Relaxed point defects in CdBeTe2 (Pna21)

Each is one defect in a periodic cell, named by the atoms that it adds and removes. Nearby atoms may have rearranged, and its site needn't be the most stable one. Unless it was free, the lattice is the bulk crystal's, which may come from another functional.

F in place of one Te atom (Be12Cd12FTe23, charge +1), loosely relaxed in r2SCAN+rVV10:
48
Lattice="-7.3258 0 7.0442 0 -8.611 7.0442 7.3258 8.611 7.0442" pbc="T T T"
Cd -0.667 -1.042 3.52
Te 0.767 1.32 4.284
Te 0.429 -3.405 4.646
Te -3.269 -0.903 4.577
Be -3.159 -1.094 7.023
Be 0.533 -3.246 7.109
Cd 0.715 1.038 7.062
Cd 4.349 3.261 7.069
Te 2.776 5.52 7.535
Te -4.417 -3.059 7.743
Te -0.775 -1.27 7.675
Te 6.564 7.34 7.753
Te -4.169 0.833 8.131
Te 3.294 0.875 8.146
Te -0.488 3.346 8.14
Te -0.388 -5.064 8.412
Cd -0.885 -0.581 10.33
Cd 3.52 -3.185 10.402
Cd 2.983 5.356 10.394
Cd -4.343 -3.282 10.538
Be -4.186 -7.516 10.598
Be -4.252 1.075 10.567
Be 3.168 1.122 10.569
Be -0.519 3.249 10.594
Be 6.78 3.235 10.591
Be -0.427 -5.163 11.117
Te -2.864 -5.543 11.346
Te 0.818 1.33 11.316
Te -2.885 2.976 11.292
Te 4.436 3.076 11.297
Te 0.44 5.229 11.623
Te -3.276 -0.895 11.654
Te 4.147 -0.821 11.655
F 0.129 -4.053 12.174
Be 0.394 -3.537 13.695
Cd -6.788 -7.434 14.144
Cd -3.104 -5.422 14.125
Be -3.069 -1.068 14.093
Be 4.202 -1.122 14.11
Cd 0.655 1.048 14.139
Cd 4.418 3.251 14.145
Be 0.567 5.411 14.091
Te -0.708 -1.41 14.576
Te -4.426 -3.009 14.772
Te 3.265 0.87 15.187
Te -0.409 3.439 15.19
Cd -0.577 -1.055 17.442
Te 0.752 1.286 18.341

F in place of one Te atom (Be12Cd12FTe23, charge -3), loosely relaxed in r2SCAN+rVV10:
48
Lattice="-7.3258 0 7.0442 0 -8.611 7.0442 7.3258 8.611 7.0442" pbc="T T T"
Cd -0.159 -0.869 3.541
F 0.708 2.335 3.632
Be 0.866 1.027 4.393
Te 0.495 -3.514 4.589
Te -3.037 -0.927 4.571
Cd 0.853 1.136 6.715
Be 0.564 -3.213 7.037
Be -3.067 -1.04 7.022
Cd 4.336 3.138 6.982
Te 2.936 5.507 7.745
Te 6.577 7.272 7.738
Te -4.386 -3.018 7.816
Te -0.697 -1.235 7.768
Te -0.457 -5.189 8.017
Te -4.07 0.808 8.201
Te 3.313 0.812 8.246
Te -0.372 3.396 8.21
Be -0.414 -5.227 10.461
Be -4.103 -7.611 10.604
Cd 3.078 -3.316 10.62
Cd -0.896 -1.024 10.576
Be 3.128 1.048 10.629
Be 6.838 3.139 10.625
Be -0.576 3.266 10.643
Cd 3.126 5.397 10.55
Cd -4.174 -3.247 10.686
Te -2.739 -5.658 11.269
Te 0.734 1.243 11.282
Te -2.899 2.959 11.27
Te 4.452 2.992 11.291
Te 0.438 -3.283 11.678
Te 4.136 -0.894 11.688
Te 0.553 5.156 11.691
Te -3.407 -0.797 11.775
Cd -6.586 -7.619 14.141
Cd -2.951 -5.519 14.122
Be -3.103 -1.169 14.143
Be 4.257 -1.146 14.11
Cd 0.655 1.046 14.078
Cd 4.255 3.253 14.082
Be 0.593 5.381 14.137
Be 0.556 -3.261 14.151
Te -4.395 -3.136 14.84
Te -0.72 -1.311 14.833
Te 3.267 0.831 15.178
Te -0.406 3.4 15.217
Cd -0.592 -1.128 17.646
Te 0.838 1.195 18.337

F in place of one Te atom (Be12Cd12FTe23, atomic moments summing to 0.4 μB), loosely relaxed in r2SCAN+rVV10:
48
Lattice="-7.3258 0 7.0442 0 -8.611 7.0442 7.3258 8.611 7.0442" pbc="T T T"
F 1.208 1.967 3.678
Cd -0.519 -0.977 3.845
Te 0.525 -3.514 4.611
Te -3.235 -0.903 4.678
Cd 0.525 0.881 6.908
Cd 4.249 3.237 7.036
Be 0.571 -3.311 7.059
Be -3.178 -1.121 7.127
Te -4.455 -3.088 7.803
Te -0.83 -1.413 7.82
Te 2.879 5.586 7.78
Te 6.578 7.334 7.942
Te -0.401 -5.28 8.115
Te -4.16 0.895 8.137
Te 3.141 0.866 8.116
Te -0.428 3.334 8.099
Be -0.011 -5.596 10.518
Be -4.617 1.395 10.509
Be -4.158 -7.534 10.623
Cd -4.154 -3.353 10.618
Cd 3.034 -3.126 10.57
Cd -0.881 -1.106 10.637
Be 3.062 1.071 10.593
Be -0.589 3.167 10.568
Be 6.75 3.175 10.588
Cd 2.995 5.37 10.584
Te -2.639 -5.714 11.252
Te 0.677 1.193 11.272
Te 4.392 3.019 11.288
Te -2.98 3.075 11.259
Te 0.441 -3.451 11.643
Te -3.534 -0.747 11.639
Te 4.143 -0.82 11.713
Te 0.397 5.148 11.683
Cd -6.714 -7.632 13.994
Cd -3.025 -5.394 14.019
Be 0.539 -3.263 14.097
Be -3.191 -1.069 14.055
Cd 0.632 1.049 14.091
Cd 4.3 3.216 14.106
Be 4.242 -1.076 14.176
Be 0.504 5.383 14.167
Te -0.806 -1.311 14.725
Te -4.418 -3.061 14.797
Te 3.211 0.864 15.209
Te -0.491 3.39 15.187
Cd -0.649 -1.125 17.543
Te 0.76 1.217 18.265

F in place of one Te atom (Be24Cd24FTe47, charge -1), loosely relaxed in r2SCAN+rVV10:
96
Lattice="-7.3258 -8.611 -7.0442 -7.3258 8.611 -7.0442 14.6516 0 -7.0442" pbc="T T T"
Cd 3.043 -3.208 -17.602
Cd -0.658 -1.022 -17.612
Be -4.165 1.087 -17.585
Be 3.149 1.175 -17.568
Te 4.249 3.27 -16.992
Te 0.797 1.297 -16.799
Te 0.439 -3.4 -16.539
Te -3.263 -0.925 -16.543
Te 4.092 -0.825 -16.514
Be 0.364 5.045 -14.327
Cd 4.322 3.229 -14.186
Be 0.547 -3.274 -14.076
Be -10.462 -1.075 -14.073
Be -3.149 -1.12 -14.078
Be 4.225 -1.103 -14.062
Cd -6.724 1.06 -14.117
Cd 4.442 -5.362 -14.015
Cd 0.67 0.944 -14.008
Cd -3.113 3.215 -14.011
Te 2.752 5.509 -13.547
Te -4.457 -3.064 -13.369
Te 2.891 -3.057 -13.373
Te -0.809 -1.351 -13.352
Te -8.12 -1.282 -13.369
Te 6.51 7.374 -13.376
Te 6.541 -1.279 -13.33
Te 3.237 -7.73 -12.992
Te -0.422 -5.253 -13.017
Te -4.153 0.828 -12.981
Te -11.444 0.886 -12.991
Te 3.28 0.875 -12.992
Te -7.785 3.424 -13.002
Te 6.878 3.446 -13.019
Te -0.508 3.266 -12.906
Te 6.963 -5.086 -12.758
Cd 2.958 5.346 -10.722
Cd -0.631 7.49 -10.696
Be -0.527 -5.409 -10.559
Cd -4.311 -3.25 -10.553
Cd 3.038 -3.172 -10.563
Cd -7.98 -1.062 -10.557
Be 6.785 3.234 -10.566
Cd -4.318 5.369 -10.556
Be -7.855 -5.39 -10.545
Cd 9.567 -2.897 -10.492
Cd -0.68 -1.074 -10.546
Be 3.235 1.027 -10.544
Be -4.269 1.094 -10.53
Be 10.445 1.14 -10.495
Be -0.528 3.144 -10.474
Be -7.996 3.273 -10.539
Cd 7.166 -1.502 -10.446
Te 0.779 -7.379 -9.885
Be 6.883 -5.215 -9.878
Te 8.077 1.275 -9.893
Te 4.431 3.065 -9.879
Te -2.875 -5.581 -9.845
Te 4.438 -5.526 -9.76
Te 0.851 1.196 -9.829
Te -6.632 1.312 -9.837
Te -2.906 3.015 -9.827
Te -6.903 -3.426 -9.474
Te 0.446 -3.434 -9.483
Te -3.272 -0.861 -9.462
Te 4.352 -0.925 -9.544
Te 11.405 -0.857 -9.492
Te -6.915 5.199 -9.474
Te 0.424 5.157 -9.485
Te -3.193 7.727 -9.496
F 7.356 -4.228 -8.727
Be 4.233 -1.109 -7.094
Be 11.476 -1.101 -7.066
Cd 7.983 0.989 -7.105
Cd 4.313 3.239 -7.075
Cd -6.736 -7.435 -6.974
Cd -3.063 -5.344 -7.027
Be -6.789 -3.204 -7.018
Be 0.519 -3.222 -7.024
Be -3.154 -1.076 -7.004
Cd -6.716 1.039 -7.024
Cd 0.672 1.042 -7.025
Cd -3.047 3.241 -7.027
Be -6.81 5.424 -7.022
Be 0.526 5.383 -7.031
Te 6.584 -1.434 -6.475
Te -4.451 -3.008 -6.307
Te 2.864 -3.014 -6.321
Te -0.792 -1.268 -6.327
Te -4.457 5.59 -6.326
Te 3.274 0.859 -5.967
Te -0.438 3.408 -5.958
Te -4.118 0.896 -5.926
Cd -0.668 -1.045 -3.515
Be 3.133 1.082 -3.505
Te 0.786 1.278 -2.769
Te -2.86 3.076 -2.761

F in place of one Te atom (Be24Cd24FTe47, charge -2, atomic moments summing to 0.5 μB), loosely relaxed in r2SCAN+rVV10:
96
Lattice="-7.3258 -8.611 -7.0442 -7.3258 8.611 -7.0442 14.6516 0 -7.0442" pbc="T T T"
Cd 3.015 -3.264 -17.588
Cd -0.534 -0.816 -17.578
Be -4.173 1.166 -17.574
Be 3.135 1.132 -17.548
Te 0.84 1.591 -16.885
Te 0.395 -3.383 -16.569
Te -3.195 -0.856 -16.555
Te 4.077 -0.882 -16.528
F 0.259 4.665 -15.37
Cd -3.054 3.215 -14.175
Cd 4.335 3.22 -14.155
Cd 4.428 -5.35 -14.075
Be 0.56 -3.239 -14.113
Be -10.46 -1.071 -14.074
Be -3.104 -1.086 -14.107
Be 4.217 -1.106 -14.075
Cd -6.674 1.058 -14.123
Cd 0.695 1.063 -14.147
Be 0.461 5.181 -13.93
Te 2.889 -3.055 -13.381
Te -4.419 -3.047 -13.412
Te -8.107 -1.273 -13.4
Te -0.754 -1.279 -13.41
Te 6.563 -1.276 -13.43
Te 2.865 5.529 -13.392
Te 6.542 7.398 -13.362
Te 3.237 -7.71 -13.009
Te -0.403 -5.227 -13.039
Te 6.948 -5.074 -12.958
Te -11.446 0.88 -12.992
Te -4.097 0.858 -13.007
Te 3.263 0.872 -12.997
Te -7.753 3.411 -13.009
Te 6.906 3.441 -13.01
Te -0.527 3.267 -12.823
Be -7.886 -5.422 -10.595
Be -0.534 -5.417 -10.578
Cd -4.29 -3.26 -10.607
Cd 9.882 -3.259 -10.621
Cd 6.948 -1.753 -10.596
Cd -0.629 -1.073 -10.61
Cd -8.002 -1.047 -10.593
Be -4.206 1.07 -10.561
Be 6.813 3.175 -10.559
Cd -4.301 5.348 -10.585
Cd 3.057 5.372 -10.589
Cd -0.645 7.51 -10.623
Cd 3.037 -3.287 -10.547
Be 3.199 1.02 -10.544
Be 10.4 1.041 -10.517
Be -7.865 3.224 -10.542
Be -0.54 3.132 -10.428
Te 0.772 -7.374 -9.883
Te -2.885 -5.6 -9.868
Te 4.527 -5.543 -9.878
Te 8.022 1.114 -9.939
Te -6.547 1.266 -9.862
Te 4.456 3.02 -9.869
Te -10.206 3.109 -9.906
Be 7.725 -4.033 -9.84
Te 0.838 1.2 -9.805
Te -2.908 3.01 -9.796
Te -6.9 -3.435 -9.599
Te 0.411 -3.438 -9.497
Te 11.33 -0.98 -9.502
Te -3.218 -0.892 -9.513
Te 4.236 -0.938 -9.538
Te -6.881 5.195 -9.468
Te 0.452 5.159 -9.482
Te -3.227 7.714 -9.492
Be -6.806 -3.233 -7.168
Be -3.126 -1.097 -7.058
Be 4.214 -1.121 -7.096
Cd 8.002 1.014 -7.14
Cd 4.332 3.226 -7.073
Cd -6.733 -7.416 -7.047
Cd -3.035 -5.371 -7.044
Be 0.534 -3.235 -7.044
Be 11.501 -1.087 -7.038
Cd 0.663 1.012 -7.016
Cd -6.695 1.059 -7.047
Cd -3.063 3.233 -7.004
Be -6.795 5.434 -7.008
Be 0.548 5.385 -7.041
Te -4.45 -3.024 -6.419
Te 6.564 -1.34 -6.382
Te 2.881 -3.048 -6.34
Te -0.79 -1.295 -6.323
Te -4.444 5.591 -6.315
Te 3.268 0.855 -5.979
Te -0.435 3.402 -5.997
Te -4.102 0.855 -5.948
Cd -0.726 -1.089 -3.504
Be 3.118 1.064 -3.528
Te 0.76 1.242 -2.839
Te -2.905 2.997 -2.815

F in place of one Te atom (Be12Cd12FTe23, charge +1), relaxed in HSE06:
48
Lattice="-7.3258 0 7.0442 0 -8.611 7.0442 7.3258 8.611 7.0442" pbc="T T T"
Cd -0.672 -1.037 3.519
Te 0.779 1.321 4.281
Te -3.272 -0.898 4.586
Te 0.419 -3.405 4.651
Be -3.163 -1.093 7.029
Be 0.526 -3.247 7.113
Cd 0.718 1.038 7.065
Cd 4.351 3.258 7.064
Te 2.775 5.521 7.541
Te -4.425 -3.052 7.737
Te -0.78 -1.273 7.672
Te 6.557 7.338 7.745
Te -4.16 0.83 8.141
Te 3.302 0.873 8.145
Te -0.485 3.345 8.146
Te -0.392 -5.071 8.412
Cd -0.898 -0.571 10.329
Cd 3.53 -3.184 10.39
Cd 2.98 5.356 10.403
Cd -4.348 -3.276 10.536
Be -4.184 -7.521 10.598
Be -4.241 1.083 10.57
Be 3.172 1.121 10.566
Be -0.512 3.246 10.592
Be 6.784 3.237 10.588
Be -0.433 -5.172 11.135
Te -2.868 -5.548 11.341
Te 0.825 1.335 11.309
Te -2.868 2.976 11.284
Te 4.442 3.067 11.287
Te 0.436 5.22 11.625
Te -3.285 -0.885 11.66
Te 4.143 -0.815 11.654
F 0.113 -4.061 12.189
Be 0.383 -3.539 13.703
Cd -6.776 -7.438 14.146
Cd -3.1 -5.424 14.125
Be -3.069 -1.069 14.093
Be 4.197 -1.122 14.106
Cd 0.668 1.049 14.133
Cd 4.416 3.253 14.144
Be 0.561 5.413 14.09
Te -0.71 -1.408 14.581
Te -4.429 -3.005 14.754
Te 3.271 0.865 15.19
Te -0.402 3.44 15.187
Cd -0.578 -1.055 17.452
Te 0.757 1.291 18.331

F in place of one Te atom (Be12Cd12FTe23, atomic moments summing to 0.4 μB), relaxed in HSE06:
48
Lattice="-7.3258 0 7.0442 0 -8.611 7.0442 7.3258 8.611 7.0442" pbc="T T T"
Cd -0.649 -1.036 3.492
Te 0.847 1.268 4.292
Te 0.472 -3.411 4.57
Te -3.239 -0.877 4.594
Be 0.55 -3.234 7.021
Cd 4.344 3.259 6.955
Be -3.121 -1.088 7.051
Cd 0.721 0.998 7.098
Te 2.798 5.536 7.555
Te -4.41 -3.042 7.744
Te -0.75 -1.313 7.709
Te 6.561 7.345 7.712
Te -4.125 0.839 8.138
Te 3.334 0.895 8.133
Te -0.476 3.323 8.161
Te -0.35 -5.079 8.368
Cd 2.995 5.383 10.408
Cd 2.686 -2.937 10.498
Cd -0.284 -1.204 10.514
Be 6.812 3.235 10.536
Be -4.168 -7.504 10.597
Cd -4.246 -3.157 10.567
Be -4.124 1.107 10.582
Be 3.158 1.178 10.587
Be -0.626 3.265 10.596
Be -0.399 -5.23 11.185
Te -3.022 3.193 11.185
Te -2.845 -5.527 11.34
Te 0.772 1.324 11.258
Te 4.476 3.105 11.276
Te -3.006 -0.842 11.595
Te 4.123 -0.79 11.633
Te 0.451 5.198 11.62
F 0.112 -4.147 12.269
Be 0.398 -3.544 13.759
Be -3.052 -1.06 14.039
Cd -6.735 -7.439 14.121
Cd -3.091 -5.386 14.146
Be 4.192 -1.09 14.073
Cd 0.69 1.036 14.064
Cd 4.445 3.271 14.137
Be 0.572 5.407 14.079
Te -0.696 -1.417 14.604
Te -4.434 -2.973 14.726
Te -0.41 3.422 15.136
Te 3.281 0.889 15.185
Cd -0.622 -1.102 17.463
Te 0.761 1.273 18.302

F in place of one Te atom (Be12Cd12FTe23, charge -1), loosely relaxed in HSE06:
48
Lattice="-7.3258 0 7.0442 0 -8.611 7.0442 7.3258 8.611 7.0442" pbc="T T T"
Cd -0.631 -1.024 3.483
Te 0.873 1.263 4.303
Te 0.486 -3.402 4.548
Te -3.229 -0.861 4.571
Cd 4.333 3.249 6.923
Be 0.565 -3.201 7.009
Be -3.093 -1.081 7.032
Cd 0.696 0.982 7.118
Te 2.812 5.549 7.564
Te -4.404 -3.034 7.729
Te -0.762 -1.303 7.735
Te 6.573 7.36 7.705
Te -4.107 0.844 8.123
Te 3.331 0.892 8.118
Te -0.482 3.312 8.2
Te -0.35 -5.088 8.309
Cd 3 5.394 10.408
Be 6.822 3.247 10.51
Be -4.152 -7.487 10.568
Cd -4.22 -3.126 10.563
Cd 2.3 -2.834 10.588
Cd -0.159 -1.473 10.643
Be -4.084 1.123 10.58
Be 3.142 1.172 10.589
Be -0.636 3.254 10.628
Be -0.378 -5.234 11.244
Te 0.738 1.291 11.224
Te 4.479 3.114 11.249
Te -3.039 3.234 11.176
Te -2.831 -5.517 11.343
Te -2.963 -0.833 11.578
Te 4.144 -0.802 11.598
Te 0.457 5.21 11.615
F 0.09 -4.243 12.391
Be 0.406 -3.546 13.823
Be -3.058 -1.077 14.023
Be 4.207 -1.069 14.03
Cd 0.683 1.03 14.003
Cd -6.715 -7.428 14.094
Cd 4.455 3.282 14.1
Be 0.577 5.416 14.066
Cd -3.093 -5.347 14.159
Te -0.693 -1.413 14.629
Te -4.423 -2.962 14.763
Te -0.408 3.425 15.108
Te 3.275 0.902 15.153
Cd -0.628 -1.09 17.47
Te 0.787 1.289 18.277

F in place of one Te atom (Be12Cd12FTe23, charge -2, atomic moments summing to 0.5 μB), loosely relaxed in HSE06:
48
Lattice="-7.3258 0 7.0442 0 -8.611 7.0442 7.3258 8.611 7.0442" pbc="T T T"
Cd -0.586 -0.788 3.491
Te 0.855 1.568 4.201
Te 0.37 -3.338 4.421
Te -3.233 -0.823 4.569
Be 0.521 -3.199 6.849
Cd 0.675 1.083 6.941
Be -3.109 -1.063 7.022
Cd 4.3 3.207 6.987
Te -0.74 -1.252 7.626
Te -4.41 -3.032 7.715
Te 2.887 5.552 7.738
Te 6.577 7.388 7.701
Te -0.389 -5.052 8.092
Te 3.26 0.835 8.099
Te -4.118 0.851 8.126
Te -0.505 3.29 8.291
Cd 2.583 -3.277 10.455
Cd -0.416 -1.771 10.469
Be 6.753 3.223 10.494
Be -4.239 -7.459 10.581
Cd -4.283 -3.271 10.569
Be 3.08 1.026 10.566
Be -4.156 1.081 10.61
Cd 3.042 5.383 10.553
Be -0.548 3.066 10.685
Te -2.87 -5.572 11.242
Te 0.712 1.042 11.219
Te 4.408 2.991 11.216
Be 0.421 -4.048 11.266
Te -2.897 3.061 11.257
Te 4.019 -0.966 11.608
Te -3.109 -0.901 11.573
Te 0.453 5.125 11.644
F 0.294 -3.938 12.789
Cd -6.707 -7.394 14.048
Cd -3.066 -5.401 14.011
Be -3.105 -1.114 14.004
Cd 0.675 1.011 14.011
Cd 4.418 3.265 14.041
Be 4.2 -1.08 14.065
Be 0.568 5.424 14.082
Be 0.479 -3.415 14.225
Te -4.446 -3.025 14.67
Te -0.754 -1.352 14.755
Te 3.254 0.892 15.147
Te -0.418 3.412 15.104
Cd -0.709 -1.142 17.581
Te 0.7 1.255 18.251

F in place of one Te atom (Be12Cd12FTe23, charge -3), loosely relaxed in HSE06:
48
Lattice="-7.3258 0 7.0442 0 -8.611 7.0442 7.3258 8.611 7.0442" pbc="T T T"
Cd -0.554 -0.734 3.542
Te 0.816 1.678 4.174
Te 0.345 -3.329 4.416
Te -3.24 -0.808 4.56
Be 0.533 -3.187 6.841
Cd 0.693 1.112 6.918
Be -3.09 -1.033 7.009
Cd 4.322 3.203 6.986
Te -0.731 -1.226 7.602
Te -4.385 -3.012 7.716
Te 2.928 5.562 7.749
Te 6.596 7.395 7.723
Te -0.374 -5.051 8.076
Te 3.265 0.845 8.12
Te -4.11 0.882 8.123
Te -0.49 3.303 8.31
Cd -0.784 -2.136 10.397
Cd 2.602 -3.463 10.471
Be 6.749 3.225 10.495
Be -4.283 -7.474 10.571
Cd -4.309 -3.262 10.581
Be 3.086 1 10.591
Be -4.195 1.145 10.614
Cd 3.06 5.383 10.559
Be -0.453 3.019 10.704
Te -2.919 -5.603 11.201
Te 0.734 0.997 11.188
Te 4.41 2.983 11.21
Be 0.477 -3.958 11.329
Te -2.783 3.017 11.269
Te 4.031 -0.989 11.615
Te -3.248 -0.841 11.585
Te 0.474 5.128 11.659
F 0.341 -3.884 12.862
Cd -6.7 -7.396 14.021
Cd -3.047 -5.373 13.985
Be -3.128 -1.089 13.992
Cd 0.687 1.018 13.961
Cd 4.428 3.268 14.04
Be 4.228 -1.062 14.053
Be 0.589 5.437 14.095
Be 0.51 -3.377 14.288
Te -4.429 -3.006 14.661
Te -0.762 -1.324 14.751
Te 3.254 0.896 15.138
Te -0.391 3.413 15.108
Cd -0.733 -1.166 17.575
Te 0.672 1.236 18.226
